Relaxed structures: P63/mmc Hf(0001) on P-6m2 MoP(0001)

1 cell of Hf(0001) on 1 of MoP(0001), with [2-1-10] along [11-20]; the film is strained by +1.5% and +1.5% in the plane and −0.5% along its normal. The learned potential PET-MAD placed the film on the substrate, for up to three pairs of terminations. DFT then relaxed up to 6 Å on each side of the interface, with the rest of the substrate held and the rest of the film rigid, and the same atoms of each slab alone.

The interface (5 Hf, 4 Mo and 4 P atoms), relaxed in r2SCAN+rVV10:
13
Lattice="3.2292 0 0 -1.6146 2.7966 0 0 0 35.84" pbc="T T F"
Mo 0.002 0.001 6.507
P 0.001 1.867 7.935
Mo 0 0 9.602
P 0 1.864 11.181
Mo 3.228 0 12.783
P 0.005 1.861 14.379
Mo -1.611 2.794 15.954
P 0.006 1.86 17.534
Hf -1.604 2.79 19.402
Hf 1.623 0.926 21.874
Hf -1.601 2.789 24.36
Hf 1.628 0.924 26.913
Hf -1.605 2.79 29.314

The slab of P-6m2 MoP(0001) alone (4 Mo and 4 P atoms), relaxed in r2SCAN+rVV10:
8
Lattice="3.2292 0 0 -1.6146 2.7966 0 0 0 25.6" pbc="T T F"
Mo 0.002 0.001 7.276
P 0.001 1.867 8.704
Mo 0 0 10.371
P 0 1.864 11.95
Mo 3.226 0.002 13.553
P 0.002 1.863 15.13
Mo -1.614 2.796 16.754
P -0.003 1.866 18.334

The strained slab of P63/mmc Hf(0001) alone (5 Hf atoms), relaxed in r2SCAN+rVV10:
5
Lattice="3.2292 0 0 -1.6146 2.7966 0 0 0 23.04" pbc="T T F"
Hf 3.221 0.007 6.638
Hf 1.618 0.932 8.984
Hf -1.602 2.791 11.516
Hf 1.627 0.926 14.07
Hf -1.605 2.792 16.47

The interface (5 Hf, 4 Mo and 4 P atoms), relaxed in r2SCAN+rVV10:
13
Lattice="3.2292 0 0 -1.6146 2.7966 0 0 0 38.4" pbc="T T F"
P 0.001 1.862 7.533
Mo 1.614 2.793 9.124
P 0 1.864 10.712
Mo 0 0 12.307
P -0.001 1.865 13.893
Mo 3.225 0.003 15.478
P -0.009 1.87 17.112
Mo 3.216 0.008 18.662
Hf 1.664 0.903 20.878
Hf 0.052 1.833 23.423
Hf 1.65 0.911 25.9
Hf 0.035 1.843 28.454
Hf 1.647 0.912 30.854

The slab of P-6m2 MoP(0001) alone (4 Mo and 4 P atoms), relaxed in r2SCAN+rVV10:
8
Lattice="3.2292 0 0 -1.6146 2.7966 0 0 0 25.6" pbc="T T F"
P 0.001 1.862 7.271
Mo 1.614 2.793 8.861
P 0 1.864 10.449
Mo 0 0 12.045
P 0.003 1.863 13.648
Mo -1.612 2.795 15.22
P 0.009 1.859 16.895
Mo -1.607 2.792 18.289
